Relaxed structures from a DFT study of an adlayer of CH on Mo(110)

They can include metastable forms and reference structures, such as a clean host or a free molecule. Learned potentials proposed many of the starting structures, and made any amorphous part.

A slab (CHMo64), relaxed in rev-vdW-DF2 with the first 32 atoms held:
66
Lattice="10.9074 0 0 -3.6358 10.2836 0 0 0 22.5" pbc="T T F"
Mo 0 0 6
Mo 2.727 0 6
Mo 5.454 0 6
Mo 8.181 0 6
Mo -0.909 2.571 6
Mo 1.818 2.571 6
Mo 4.545 2.571 6
Mo 7.272 2.571 6
Mo -1.818 5.142 6
Mo 0.909 5.142 6
Mo 3.636 5.142 6
Mo 6.363 5.142 6
Mo -2.727 7.713 6
Mo 0 7.713 6
Mo 2.727 7.713 6
Mo 5.454 7.713 6
Mo 0.909 1.285 8.226
Mo 3.636 1.285 8.226
Mo 6.363 1.285 8.226
Mo 9.089 1.285 8.226
Mo 0 3.856 8.226
Mo 2.727 3.856 8.226
Mo 5.454 3.856 8.226
Mo 8.181 3.856 8.226
Mo -0.909 6.427 8.226
Mo 1.818 6.427 8.226
Mo 4.545 6.427 8.226
Mo 7.272 6.427 8.226
Mo -1.818 8.998 8.226
Mo 0.909 8.998 8.226
Mo 3.636 8.998 8.226
Mo 6.363 8.998 8.226
Mo 2.749 0.031 10.426
Mo 6.341 5.111 10.426
Mo -2.727 7.713 10.45
Mo -0.909 2.571 10.461
Mo 1.813 2.582 10.463
Mo 4.545 2.571 10.46
Mo 7.277 2.56 10.463
Mo 3.624 5.143 10.463
Mo 9.076 5.145 10.477
Mo 0.892 5.154 10.474
Mo -0.008 7.725 10.477
Mo 2.727 7.713 10.461
Mo 5.462 7.7 10.478
Mo -3.622 10.28 10.478
Mo 1.83 10.282 10.463
Mo 4.562 10.271 10.474
Mo 0.898 1.31 12.6
Mo 3.636 1.285 12.589
Mo 6.367 1.283 12.601
Mo 9.108 1.263 12.599
Mo 8.191 3.833 12.6
Mo -0.018 3.879 12.599
Mo 2.723 3.859 12.6
Mo 5.454 3.856 12.589
Mo 7.211 6.34 12.636
Mo 1.791 6.437 12.599
Mo 4.519 6.429 12.6
Mo 0.935 8.996 12.6
Mo 3.663 8.989 12.599
Mo -1.756 9.084 12.636
Mo -0.975 6.474 12.658
Mo 6.429 8.951 12.658
C -2.725 7.712 13.84
H -2.723 7.711 14.944

A slab (C4H4Mo64), relaxed in rev-vdW-DF2 with the first 32 atoms held:
72
Lattice="10.9074 0 0 -3.6358 10.2836 0 0 0 22.5" pbc="T T F"
Mo 0 0 6
Mo 2.727 0 6
Mo 5.454 0 6
Mo 8.181 0 6
Mo -0.909 2.571 6
Mo 1.818 2.571 6
Mo 4.545 2.571 6
Mo 7.272 2.571 6
Mo -1.818 5.142 6
Mo 0.909 5.142 6
Mo 3.636 5.142 6
Mo 6.363 5.142 6
Mo -2.727 7.713 6
Mo 0 7.713 6
Mo 2.727 7.713 6
Mo 5.454 7.713 6
Mo 0.909 1.285 8.226
Mo 3.636 1.285 8.226
Mo 6.363 1.285 8.226
Mo 9.089 1.285 8.226
Mo 0 3.856 8.226
Mo 2.727 3.856 8.226
Mo 5.454 3.856 8.226
Mo 8.181 3.856 8.226
Mo -0.909 6.427 8.226
Mo 1.818 6.427 8.226
Mo 4.545 6.427 8.226
Mo 7.272 6.427 8.226
Mo -1.818 8.998 8.226
Mo 0.909 8.998 8.226
Mo 3.636 8.998 8.226
Mo 6.363 8.998 8.226
Mo 2.728 0.001 10.405
Mo 8.181 0 10.406
Mo 4.545 2.571 10.449
Mo 0.909 5.142 10.406
Mo 6.363 5.141 10.405
Mo -2.727 7.713 10.449
Mo 0.001 0 10.5
Mo 5.454 0.001 10.499
Mo -0.909 2.571 10.45
Mo 1.818 2.572 10.499
Mo 7.272 2.571 10.499
Mo -1.819 5.142 10.499
Mo 3.635 5.142 10.499
Mo 0 7.714 10.499
Mo 2.727 7.713 10.45
Mo 5.454 7.712 10.5
Mo 3.596 1.229 12.639
Mo 9.051 1.229 12.64
Mo 0.868 1.315 12.646
Mo 6.321 1.315 12.645
Mo 2.769 3.827 12.645
Mo 8.223 3.828 12.646
Mo 0.039 3.914 12.64
Mo 5.495 3.914 12.639
Mo 1.777 6.372 12.641
Mo 7.232 6.371 12.641
Mo -0.952 6.458 12.647
Mo 4.504 6.458 12.646
Mo 0.95 8.969 12.646
Mo 6.406 8.968 12.647
Mo -1.777 9.056 12.641
Mo 3.677 9.055 12.641
C -0.908 2.571 13.879
C 4.545 2.571 13.877
C -2.725 7.713 13.879
C 2.729 7.713 13.879
H -0.907 2.571 14.983
H 4.546 2.571 14.981
H -2.725 7.712 14.983
H 2.73 7.712 14.983

A slab (C4H4Mo64), relaxed in rev-vdW-DF2 with the first 32 atoms held:
72
Lattice="10.9074 0 0 -3.6358 10.2836 0 0 0 22.5" pbc="T T F"
Mo 0 0 6
Mo 2.727 0 6
Mo 5.454 0 6
Mo 8.181 0 6
Mo -0.909 2.571 6
Mo 1.818 2.571 6
Mo 4.545 2.571 6
Mo 7.272 2.571 6
Mo -1.818 5.142 6
Mo 0.909 5.142 6
Mo 3.636 5.142 6
Mo 6.363 5.142 6
Mo -2.727 7.713 6
Mo 0 7.713 6
Mo 2.727 7.713 6
Mo 5.454 7.713 6
Mo 0.909 1.285 8.226
Mo 3.636 1.285 8.226
Mo 6.363 1.285 8.226
Mo 9.089 1.285 8.226
Mo 0 3.856 8.226
Mo 2.727 3.856 8.226
Mo 5.454 3.856 8.226
Mo 8.181 3.856 8.226
Mo -0.909 6.427 8.226
Mo 1.818 6.427 8.226
Mo 4.545 6.427 8.226
Mo 7.272 6.427 8.226
Mo -1.818 8.998 8.226
Mo 0.909 8.998 8.226
Mo 3.636 8.998 8.226
Mo 6.363 8.998 8.226
Mo 7.271 2.571 10.387
Mo 3.636 5.141 10.387
Mo -0.001 7.713 10.387
Mo -3.635 10.282 10.387
Mo 5.453 0 10.474
Mo 8.181 0 10.49
Mo 1.818 2.57 10.474
Mo 4.545 2.571 10.49
Mo 9.998 2.57 10.491
Mo -1.819 5.141 10.474
Mo 0.909 5.142 10.491
Mo 6.362 5.14 10.491
Mo -2.726 7.713 10.49
Mo 2.726 7.712 10.491
Mo 5.453 7.712 10.474
Mo -0.91 10.282 10.49
Mo 0.885 1.25 12.633
Mo 6.387 1.319 12.633
Mo 9.089 1.285 12.59
Mo 8.156 3.821 12.633
Mo 2.751 3.89 12.633
Mo 5.453 3.855 12.592
Mo 1.818 6.426 12.59
Mo 4.52 6.392 12.633
Mo -0.885 6.461 12.633
Mo -1.818 8.997 12.592
Mo 0.884 8.963 12.633
Mo 6.387 9.032 12.633
Mo 3.635 1.285 12.73
Mo -0.001 3.856 12.729
Mo 7.271 6.427 12.73
Mo 3.635 8.998 12.729
C 1.816 2.571 13.909
C -1.814 5.138 13.909
C 5.448 7.715 13.909
C 1.825 10.278 13.909
H 1.816 2.571 15.012
H -1.814 5.138 15.012
H 5.448 7.716 15.012
H 1.825 10.277 15.012

A slab (C4H4Mo64), relaxed in rev-vdW-DF2 with the first 32 atoms held:
72
Lattice="10.9074 0 0 -3.6358 10.2836 0 0 0 22.5" pbc="T T F"
Mo 0 0 6
Mo 2.727 0 6
Mo 5.454 0 6
Mo 8.181 0 6
Mo -0.909 2.571 6
Mo 1.818 2.571 6
Mo 4.545 2.571 6
Mo 7.272 2.571 6
Mo -1.818 5.142 6
Mo 0.909 5.142 6
Mo 3.636 5.142 6
Mo 6.363 5.142 6
Mo -2.727 7.713 6
Mo 0 7.713 6
Mo 2.727 7.713 6
Mo 5.454 7.713 6
Mo 0.909 1.285 8.226
Mo 3.636 1.285 8.226
Mo 6.363 1.285 8.226
Mo 9.089 1.285 8.226
Mo 0 3.856 8.226
Mo 2.727 3.856 8.226
Mo 5.454 3.856 8.226
Mo 8.181 3.856 8.226
Mo -0.909 6.427 8.226
Mo 1.818 6.427 8.226
Mo 4.545 6.427 8.226
Mo 7.272 6.427 8.226
Mo -1.818 8.998 8.226
Mo 0.909 8.998 8.226
Mo 3.636 8.998 8.226
Mo 6.363 8.998 8.226
Mo 2.738 0.02 10.45
Mo 8.191 0.02 10.45
Mo 0.898 5.121 10.449
Mo 6.352 5.121 10.449
Mo -1.807 5.162 10.45
Mo 3.647 5.162 10.45
Mo 1.807 10.263 10.449
Mo 7.26 10.263 10.449
Mo -0.909 2.571 10.497
Mo 1.817 2.571 10.451
Mo 4.545 2.571 10.497
Mo 7.271 2.571 10.452
Mo -2.728 7.713 10.452
Mo 0 7.713 10.497
Mo 2.726 7.713 10.452
Mo 5.454 7.713 10.497
Mo 0.846 1.249 12.642
Mo 6.3 1.249 12.642
Mo 3.593 1.28 12.645
Mo 9.046 1.28 12.645
Mo 0.044 3.862 12.645
Mo 2.79 3.894 12.642
Mo 5.498 3.862 12.645
Mo 8.244 3.894 12.642
Mo -0.952 6.422 12.645
Mo 1.755 6.391 12.642
Mo 4.502 6.422 12.645
Mo 7.209 6.391 12.642
Mo -1.755 9.035 12.642
Mo 0.953 9.003 12.645
Mo 3.699 9.035 12.642
Mo 6.407 9.003 12.645
C 1.815 2.573 13.874
C 7.269 2.572 13.874
C 2.725 7.713 13.875
C 8.179 7.713 13.875
H 1.817 2.573 14.979
H 7.271 2.572 14.979
H -2.725 7.712 14.979
H 2.729 7.713 14.979

A slab (C4H4Mo64), relaxed in rev-vdW-DF2 with the first 32 atoms held:
72
Lattice="10.9074 0 0 -3.6358 10.2836 0 0 0 22.5" pbc="T T F"
Mo 0 0 6
Mo 2.727 0 6
Mo 5.454 0 6
Mo 8.181 0 6
Mo -0.909 2.571 6
Mo 1.818 2.571 6
Mo 4.545 2.571 6
Mo 7.272 2.571 6
Mo -1.818 5.142 6
Mo 0.909 5.142 6
Mo 3.636 5.142 6
Mo 6.363 5.142 6
Mo -2.727 7.713 6
Mo 0 7.713 6
Mo 2.727 7.713 6
Mo 5.454 7.713 6
Mo 0.909 1.285 8.226
Mo 3.636 1.285 8.226
Mo 6.363 1.285 8.226
Mo 9.089 1.285 8.226
Mo 0 3.856 8.226
Mo 2.727 3.856 8.226
Mo 5.454 3.856 8.226
Mo 8.181 3.856 8.226
Mo -0.909 6.427 8.226
Mo 1.818 6.427 8.226
Mo 4.545 6.427 8.226
Mo 7.272 6.427 8.226
Mo -1.818 8.998 8.226
Mo 0.909 8.998 8.226
Mo 3.636 8.998 8.226
Mo 6.363 8.998 8.226
Mo 8.2 0.027 10.422
Mo 9.981 2.547 10.44
Mo 4.531 2.582 10.399
Mo 0.89 5.115 10.416
Mo -2.712 7.703 10.399
Mo 2.744 7.737 10.438
Mo 5.457 0.012 10.491
Mo 1.812 2.561 10.494
Mo 7.254 2.582 10.48
Mo 6.35 5.15 10.463
Mo 9.082 5.132 10.494
Mo 3.62 5.152 10.507
Mo 0.015 7.702 10.507
Mo 5.464 7.72 10.491
Mo -3.619 10.27 10.48
Mo -0.897 10.275 10.463
Mo 3.681 1.325 12.642
Mo 6.368 1.295 12.599
Mo 9.098 1.297 12.564
Mo -0.041 3.799 12.637
Mo 5.382 3.84 12.637
Mo 2.676 3.87 12.648
Mo -0.879 6.384 12.647
Mo 7.294 6.484 12.642
Mo -1.809 8.926 12.636
Mo 3.658 9.029 12.619
Mo 6.37 9.006 12.599
Mo 0.951 1.242 12.658
Mo 8.126 3.881 12.658
Mo 1.823 6.434 12.671
Mo 4.541 6.448 12.723
Mo 0.929 9.001 12.723
C 2.727 -0.001 13.896
C 0.878 5.1 13.921
C 6.361 5.143 13.896
C 2.76 7.755 13.948
H 2.716 0.009 15
H 0.844 5.052 15.022
H 6.374 5.135 14.999
H 2.793 7.802 15.048

A slab (C6H6Mo64), relaxed in rev-vdW-DF2 with the first 32 atoms held:
76
Lattice="10.9074 0 0 -3.6358 10.2836 0 0 0 22.5" pbc="T T F"
Mo 0 0 6
Mo 2.727 0 6
Mo 5.454 0 6
Mo 8.181 0 6
Mo -0.909 2.571 6
Mo 1.818 2.571 6
Mo 4.545 2.571 6
Mo 7.272 2.571 6
Mo -1.818 5.142 6
Mo 0.909 5.142 6
Mo 3.636 5.142 6
Mo 6.363 5.142 6
Mo -2.727 7.713 6
Mo 0 7.713 6
Mo 2.727 7.713 6
Mo 5.454 7.713 6
Mo 0.909 1.285 8.226
Mo 3.636 1.285 8.226
Mo 6.363 1.285 8.226
Mo 9.089 1.285 8.226
Mo 0 3.856 8.226
Mo 2.727 3.856 8.226
Mo 5.454 3.856 8.226
Mo 8.181 3.856 8.226
Mo -0.909 6.427 8.226
Mo 1.818 6.427 8.226
Mo 4.545 6.427 8.226
Mo 7.272 6.427 8.226
Mo -1.818 8.998 8.226
Mo 0.909 8.998 8.226
Mo 3.636 8.998 8.226
Mo 6.363 8.998 8.226
Mo 8.193 0.022 10.439
Mo 4.55 2.579 10.419
Mo 0.898 5.114 10.416
Mo -1.804 5.158 10.447
Mo 2.737 7.731 10.429
Mo 8.18 7.699 10.419
Mo 1.795 10.271 10.436
Mo 9.988 2.547 10.453
Mo 1.835 2.573 10.47
Mo 7.259 2.581 10.468
Mo 3.636 5.142 10.518
Mo 6.356 5.142 10.496
Mo 0.01 7.702 10.508
Mo 5.462 7.705 10.461
Mo -3.626 10.282 10.505
Mo -0.908 10.278 10.478
Mo 6.313 1.241 12.626
Mo 3.657 1.325 12.642
Mo -0.032 3.797 12.612
Mo 2.714 3.847 12.637
Mo -0.902 6.391 12.649
Mo 3.656 9.041 12.595
Mo 6.354 8.997 12.647
Mo 0.931 1.232 12.729
Mo 9.034 1.365 12.697
Mo 5.444 3.843 12.713
Mo 8.213 3.912 12.682
Mo 1.818 6.43 12.668
Mo 4.511 6.492 12.703
Mo 7.293 6.455 12.659
Mo -1.776 8.891 12.658
Mo 0.932 9.002 12.709
C 10.412 0.307 13.936
C 7.322 2.498 13.895
C 0.886 5.088 13.906
C 5.997 5.436 13.938
C 2.705 7.789 13.929
C -0.802 10.21 13.907
H 10.527 0.14 15.023
H 7.289 2.566 14.996
H 0.837 5.008 15.004
H 6.129 5.358 15.032
H 2.758 7.856 15.028
H -0.858 10.185 15.009

A slab (C6H6Mo64), relaxed in rev-vdW-DF2 with the first 32 atoms held:
76
Lattice="10.9074 0 0 -3.6358 10.2836 0 0 0 22.5" pbc="T T F"
Mo 0 0 6
Mo 2.727 0 6
Mo 5.454 0 6
Mo 8.181 0 6
Mo -0.909 2.571 6
Mo 1.818 2.571 6
Mo 4.545 2.571 6
Mo 7.272 2.571 6
Mo -1.818 5.142 6
Mo 0.909 5.142 6
Mo 3.636 5.142 6
Mo 6.363 5.142 6
Mo -2.727 7.713 6
Mo 0 7.713 6
Mo 2.727 7.713 6
Mo 5.454 7.713 6
Mo 0.909 1.285 8.226
Mo 3.636 1.285 8.226
Mo 6.363 1.285 8.226
Mo 9.089 1.285 8.226
Mo 0 3.856 8.226
Mo 2.727 3.856 8.226
Mo 5.454 3.856 8.226
Mo 8.181 3.856 8.226
Mo -0.909 6.427 8.226
Mo 1.818 6.427 8.226
Mo 4.545 6.427 8.226
Mo 7.272 6.427 8.226
Mo -1.818 8.998 8.226
Mo 0.909 8.998 8.226
Mo 3.636 8.998 8.226
Mo 6.363 8.998 8.226
Mo 2.727 0 10.405
Mo 8.181 0 10.405
Mo 4.515 2.554 10.429
Mo 9.968 2.554 10.428
Mo 0.909 5.142 10.409
Mo 6.363 5.142 10.409
Mo -2.697 7.73 10.429
Mo 2.757 7.73 10.428
Mo 0 0 10.491
Mo 5.453 -0.001 10.491
Mo 1.795 2.572 10.502
Mo 7.249 2.573 10.503
Mo -1.818 5.142 10.511
Mo 3.636 5.142 10.511
Mo 0.022 7.712 10.502
Mo 5.476 7.711 10.502
Mo 3.579 1.261 12.631
Mo 9.033 1.26 12.631
Mo -1.763 9.022 12.631
Mo 3.69 9.022 12.631
Mo 0.857 1.296 12.654
Mo 6.31 1.297 12.654
Mo 8.152 3.85 12.701
Mo -0.019 3.87 12.662
Mo 2.696 3.852 12.702
Mo 5.435 3.871 12.662
Mo -0.881 6.432 12.702
Mo 1.835 6.412 12.661
Mo 4.572 6.433 12.701
Mo 7.289 6.411 12.662
Mo 0.961 8.986 12.654
Mo 6.414 8.985 12.655
C 4.559 2.498 13.932
C 10.008 2.502 13.932
C -2.739 7.782 13.933
C 2.715 7.782 13.933
C 0.912 5.139 13.988
C 6.362 5.141 13.989
H 4.536 2.447 15.033
H 9.986 2.45 15.033
H -2.718 7.833 15.033
H 2.736 7.833 15.033
H 0.912 5.139 15.088
H 6.362 5.141 15.089

A slab (C6H6Mo64), relaxed in rev-vdW-DF2 with the first 32 atoms held:
76
Lattice="10.9074 0 0 -3.6358 10.2836 0 0 0 22.5" pbc="T T F"
Mo 0 0 6
Mo 2.727 0 6
Mo 5.454 0 6
Mo 8.181 0 6
Mo -0.909 2.571 6
Mo 1.818 2.571 6
Mo 4.545 2.571 6
Mo 7.272 2.571 6
Mo -1.818 5.142 6
Mo 0.909 5.142 6
Mo 3.636 5.142 6
Mo 6.363 5.142 6
Mo -2.727 7.713 6
Mo 0 7.713 6
Mo 2.727 7.713 6
Mo 5.454 7.713 6
Mo 0.909 1.285 8.226
Mo 3.636 1.285 8.226
Mo 6.363 1.285 8.226
Mo 9.089 1.285 8.226
Mo 0 3.856 8.226
Mo 2.727 3.856 8.226
Mo 5.454 3.856 8.226
Mo 8.181 3.856 8.226
Mo -0.909 6.427 8.226
Mo 1.818 6.427 8.226
Mo 4.545 6.427 8.226
Mo 7.272 6.427 8.226
Mo -1.818 8.998 8.226
Mo 0.909 8.998 8.226
Mo 3.636 8.998 8.226
Mo 6.363 8.998 8.226
Mo 2.714 0.009 10.394
Mo 4.527 2.548 10.439
Mo 9.987 2.579 10.399
Mo 6.374 5.134 10.399
Mo 0.927 5.165 10.439
Mo -2.711 7.737 10.438
Mo 2.74 7.704 10.394
Mo 4.529 10.259 10.438
Mo 10.891 0.012 10.502
Mo 1.801 2.582 10.502
Mo 7.264 2.561 10.509
Mo 3.653 5.131 10.501
Mo -1.811 5.152 10.51
Mo 0.007 7.723 10.489
Mo 5.47 7.701 10.502
Mo 1.811 10.274 10.489
Mo 3.598 1.26 12.624
Mo 1.855 6.453 12.624
Mo -1.806 9.042 12.624
Mo 0.909 8.998 12.6
Mo 3.624 8.955 12.623
Mo 0.862 1.319 12.651
Mo 6.346 1.261 12.71
Mo 9.065 1.291 12.667
Mo 5.467 3.836 12.667
Mo -0.013 3.877 12.667
Mo 2.727 3.856 12.714
Mo 8.18 3.856 12.689
Mo 4.591 6.394 12.65
Mo 7.296 6.422 12.667
Mo -0.892 6.452 12.71
Mo 6.363 8.998 12.714
C 4.494 2.539 13.949
C 0.961 5.172 13.949
C -2.714 7.77 13.949
C 4.534 10.224 13.949
C -0.865 2.54 13.975
C 6.316 5.175 13.975
H 4.464 2.481 15.049
H 0.994 5.23 15.048
H -2.669 7.819 15.048
H 4.491 10.173 15.048
H -0.847 2.527 15.075
H 6.29 5.193 15.075

A slab (C6H6Mo64), relaxed in rev-vdW-DF2 with the first 32 atoms held:
76
Lattice="10.9074 0 0 -3.6358 10.2836 0 0 0 22.5" pbc="T T F"
Mo 0 0 6
Mo 2.727 0 6
Mo 5.454 0 6
Mo 8.181 0 6
Mo -0.909 2.571 6
Mo 1.818 2.571 6
Mo 4.545 2.571 6
Mo 7.272 2.571 6
Mo -1.818 5.142 6
Mo 0.909 5.142 6
Mo 3.636 5.142 6
Mo 6.363 5.142 6
Mo -2.727 7.713 6
Mo 0 7.713 6
Mo 2.727 7.713 6
Mo 5.454 7.713 6
Mo 0.909 1.285 8.226
Mo 3.636 1.285 8.226
Mo 6.363 1.285 8.226
Mo 9.089 1.285 8.226
Mo 0 3.856 8.226
Mo 2.727 3.856 8.226
Mo 5.454 3.856 8.226
Mo 8.181 3.856 8.226
Mo -0.909 6.427 8.226
Mo 1.818 6.427 8.226
Mo 4.545 6.427 8.226
Mo 7.272 6.427 8.226
Mo -1.818 8.998 8.226
Mo 0.909 8.998 8.226
Mo 3.636 8.998 8.226
Mo 6.363 8.998 8.226
Mo 8.2 0.021 10.437
Mo 9.993 2.543 10.447
Mo 1.823 2.586 10.437
Mo 0.9 5.115 10.426
Mo -1.796 5.155 10.435
Mo 2.743 7.729 10.431
Mo 5.433 7.71 10.415
Mo 1.806 10.273 10.438
Mo 4.54 2.59 10.465
Mo 7.281 2.572 10.458
Mo 3.632 5.149 10.527
Mo 6.357 5.15 10.498
Mo -0.011 7.715 10.509
Mo 8.159 7.703 10.457
Mo -3.632 10.279 10.482
Mo -0.916 10.281 10.495
Mo 6.347 1.232 12.623
Mo 3.649 1.313 12.646
Mo -0.021 3.803 12.617
Mo 8.213 3.904 12.641
Mo -0.905 6.426 12.628
Mo 7.274 6.432 12.58
Mo 3.672 9.046 12.606
Mo 6.331 8.954 12.635
Mo 0.922 1.349 12.673
Mo 9.086 1.306 12.703
Mo 5.534 3.786 12.727
Mo 2.713 3.865 12.721
Mo 4.509 6.442 12.72
Mo 1.777 6.462 12.681
Mo -1.833 8.991 12.719
Mo 0.959 8.987 12.698
C 10.721 0.1 13.899
C 7.346 2.521 13.899
C 0.79 5.161 13.916
C 2.729 7.785 13.927
C -0.524 10.039 13.936
C 4.181 4.767 13.96
H 10.805 0.111 15
H 7.339 2.503 15.002
H 3.974 4.897 15.038
H 0.748 5.126 15.017
H 2.767 7.819 15.027
H -0.647 10.157 15.028

A slab (C8H8Mo64), relaxed in rev-vdW-DF2 with the first 32 atoms held:
80
Lattice="10.9074 0 0 -3.6358 10.2836 0 0 0 22.5" pbc="T T F"
Mo 0 0 6
Mo 2.727 0 6
Mo 5.454 0 6
Mo 8.181 0 6
Mo -0.909 2.571 6
Mo 1.818 2.571 6
Mo 4.545 2.571 6
Mo 7.272 2.571 6
Mo -1.818 5.142 6
Mo 0.909 5.142 6
Mo 3.636 5.142 6
Mo 6.363 5.142 6
Mo -2.727 7.713 6
Mo 0 7.713 6
Mo 2.727 7.713 6
Mo 5.454 7.713 6
Mo 0.909 1.285 8.226
Mo 3.636 1.285 8.226
Mo 6.363 1.285 8.226
Mo 9.089 1.285 8.226
Mo 0 3.856 8.226
Mo 2.727 3.856 8.226
Mo 5.454 3.856 8.226
Mo 8.181 3.856 8.226
Mo -0.909 6.427 8.226
Mo 1.818 6.427 8.226
Mo 4.545 6.427 8.226
Mo 7.272 6.427 8.226
Mo -1.818 8.998 8.226
Mo 0.909 8.998 8.226
Mo 3.636 8.998 8.226
Mo 6.363 8.998 8.226
Mo 1.827 2.584 10.45
Mo 0.899 5.128 10.45
Mo 6.353 5.128 10.45
Mo -2.717 7.726 10.45
Mo 2.736 7.726 10.45
Mo 2.729 0.013 10.463
Mo 8.183 0.013 10.463
Mo 4.543 2.557 10.463
Mo 7.281 2.584 10.45
Mo 9.996 2.557 10.463
Mo -1.816 5.155 10.463
Mo 3.638 5.155 10.463
Mo -0.002 7.699 10.463
Mo 5.452 7.699 10.463
Mo 1.808 10.27 10.45
Mo 7.262 10.27 10.45
Mo 0.909 1.285 12.697
Mo 3.635 1.285 12.682
Mo 6.362 1.285 12.697
Mo 9.089 1.285 12.682
Mo -0.041 3.848 12.667
Mo 5.412 3.848 12.667
Mo 2.767 3.864 12.667
Mo 8.221 3.864 12.667
Mo -0.91 6.427 12.681
Mo 1.817 6.427 12.697
Mo 4.544 6.426 12.681
Mo 7.271 6.427 12.697
Mo -1.776 9.007 12.667
Mo 0.87 8.991 12.668
Mo 3.678 9.007 12.667
Mo 6.323 8.991 12.668
C 5.107 0.214 13.957
C 10.562 0.214 13.957
C 2.164 2.358 13.956
C 7.618 2.357 13.956
C 0.564 5.354 13.956
C 6.018 5.354 13.956
C -2.383 7.502 13.955
C 3.072 7.501 13.955
H 5.164 0.021 15.042
H 10.619 0.02 15.042
H 2.109 2.554 15.041
H 7.563 2.553 15.041
H 0.618 5.157 15.041
H 6.072 5.157 15.04
H -2.435 7.699 15.04
H 3.019 7.699 15.039

A slab (C8H8Mo64), relaxed in rev-vdW-DF2 with the first 32 atoms held:
80
Lattice="10.9074 0 0 -3.6358 10.2836 0 0 0 22.5" pbc="T T F"
Mo 0 0 6
Mo 2.727 0 6
Mo 5.454 0 6
Mo 8.181 0 6
Mo -0.909 2.571 6
Mo 1.818 2.571 6
Mo 4.545 2.571 6
Mo 7.272 2.571 6
Mo -1.818 5.142 6
Mo 0.909 5.142 6
Mo 3.636 5.142 6
Mo 6.363 5.142 6
Mo -2.727 7.713 6
Mo 0 7.713 6
Mo 2.727 7.713 6
Mo 5.454 7.713 6
Mo 0.909 1.285 8.226
Mo 3.636 1.285 8.226
Mo 6.363 1.285 8.226
Mo 9.089 1.285 8.226
Mo 0 3.856 8.226
Mo 2.727 3.856 8.226
Mo 5.454 3.856 8.226
Mo 8.181 3.856 8.226
Mo -0.909 6.427 8.226
Mo 1.818 6.427 8.226
Mo 4.545 6.427 8.226
Mo 7.272 6.427 8.226
Mo -1.818 8.998 8.226
Mo 0.909 8.998 8.226
Mo 3.636 8.998 8.226
Mo 6.363 8.998 8.226
Mo 5.448 0.003 10.416
Mo 1.812 2.575 10.416
Mo 7.277 2.567 10.416
Mo 3.641 5.138 10.416
Mo 9.084 5.146 10.416
Mo 0.005 7.71 10.416
Mo 5.449 7.717 10.416
Mo -3.631 10.28 10.416
Mo 2.727 0 10.5
Mo 8.181 0.001 10.499
Mo -0.909 2.571 10.5
Mo 4.545 2.571 10.5
Mo 0.908 5.142 10.5
Mo 6.363 5.141 10.499
Mo -2.728 7.713 10.5
Mo 2.727 7.713 10.5
Mo 0.908 1.284 12.664
Mo 3.656 1.27 12.685
Mo 6.362 1.285 12.664
Mo 9.067 1.3 12.686
Mo 0.021 3.841 12.685
Mo 2.726 3.856 12.664
Mo 5.432 3.87 12.685
Mo 8.18 3.856 12.664
Mo -0.91 6.427 12.664
Mo 1.796 6.442 12.686
Mo 4.544 6.426 12.664
Mo 7.291 6.412 12.685
Mo -1.84 9.012 12.685
Mo 0.909 8.998 12.664
Mo 3.657 8.982 12.686
Mo 6.362 8.998 12.664
C 5.203 0.177 13.985
C 7.519 2.395 13.985
C 1.57 2.745 13.985
C 3.884 4.966 13.985
C 8.839 5.318 13.985
C 0.246 7.538 13.985
C 5.204 7.888 13.985
C -3.387 10.107 13.985
H 5.238 0.152 15.085
H 7.484 2.421 15.085
H 1.605 2.719 15.085
H 3.848 4.99 15.085
H 8.874 5.293 15.085
H 0.21 7.564 15.085
H 5.238 7.864 15.085
H -3.422 10.132 15.085

A slab (C8H8Mo64), relaxed in rev-vdW-DF2 with the first 32 atoms held:
80
Lattice="10.9074 0 0 -3.6358 10.2836 0 0 0 22.5" pbc="T T F"
Mo 0 0 6
Mo 2.727 0 6
Mo 5.454 0 6
Mo 8.181 0 6
Mo -0.909 2.571 6
Mo 1.818 2.571 6
Mo 4.545 2.571 6
Mo 7.272 2.571 6
Mo -1.818 5.142 6
Mo 0.909 5.142 6
Mo 3.636 5.142 6
Mo 6.363 5.142 6
Mo -2.727 7.713 6
Mo 0 7.713 6
Mo 2.727 7.713 6
Mo 5.454 7.713 6
Mo 0.909 1.285 8.226
Mo 3.636 1.285 8.226
Mo 6.363 1.285 8.226
Mo 9.089 1.285 8.226
Mo 0 3.856 8.226
Mo 2.727 3.856 8.226
Mo 5.454 3.856 8.226
Mo 8.181 3.856 8.226
Mo -0.909 6.427 8.226
Mo 1.818 6.427 8.226
Mo 4.545 6.427 8.226
Mo 7.272 6.427 8.226
Mo -1.818 8.998 8.226
Mo 0.909 8.998 8.226
Mo 3.636 8.998 8.226
Mo 6.363 8.998 8.226
Mo 4.535 2.573 10.398
Mo 0.89 5.115 10.441
Mo 6.358 5.15 10.398
Mo -2.722 7.704 10.398
Mo 2.746 7.74 10.441
Mo -0.899 10.282 10.398
Mo 5.444 0.009 10.475
Mo 8.194 0.019 10.456
Mo 1.827 2.562 10.475
Mo 7.253 2.584 10.514
Mo 9.986 2.552 10.456
Mo 9.078 5.148 10.475
Mo 3.613 5.158 10.508
Mo 0.023 7.697 10.508
Mo 5.465 7.707 10.475
Mo -3.617 10.27 10.513
Mo 3.636 1.285 12.644
Mo -0.041 3.8 12.619
Mo 5.376 3.911 12.638
Mo 7.272 6.427 12.644
Mo -1.741 8.944 12.638
Mo 3.676 9.056 12.619
Mo 0.96 1.236 12.717
Mo 6.311 1.336 12.718
Mo 2.693 3.83 12.686
Mo 8.116 3.888 12.717
Mo -0.921 6.387 12.687
Mo 1.818 6.427 12.698
Mo 4.558 6.467 12.687
Mo 0.943 9.024 12.686
Mo 6.428 8.966 12.716
Mo 9.089 1.285 12.803
C 0.873 5.097 13.934
C 2.767 7.755 13.934
C 10.427 0.341 14.012
C 7.754 2.23 14.012
C 4.435 2.659 13.971
C 6.245 5.215 13.971
C -2.609 7.64 13.971
C -0.794 10.192 13.971
H 0.799 4.991 15.029
H 2.839 7.862 15.029
H 10.721 0.133 15.054
H 7.461 2.437 15.056
H 4.452 2.671 15.071
H 6.24 5.192 15.071
H -2.604 7.663 15.071
H -0.813 10.18 15.072
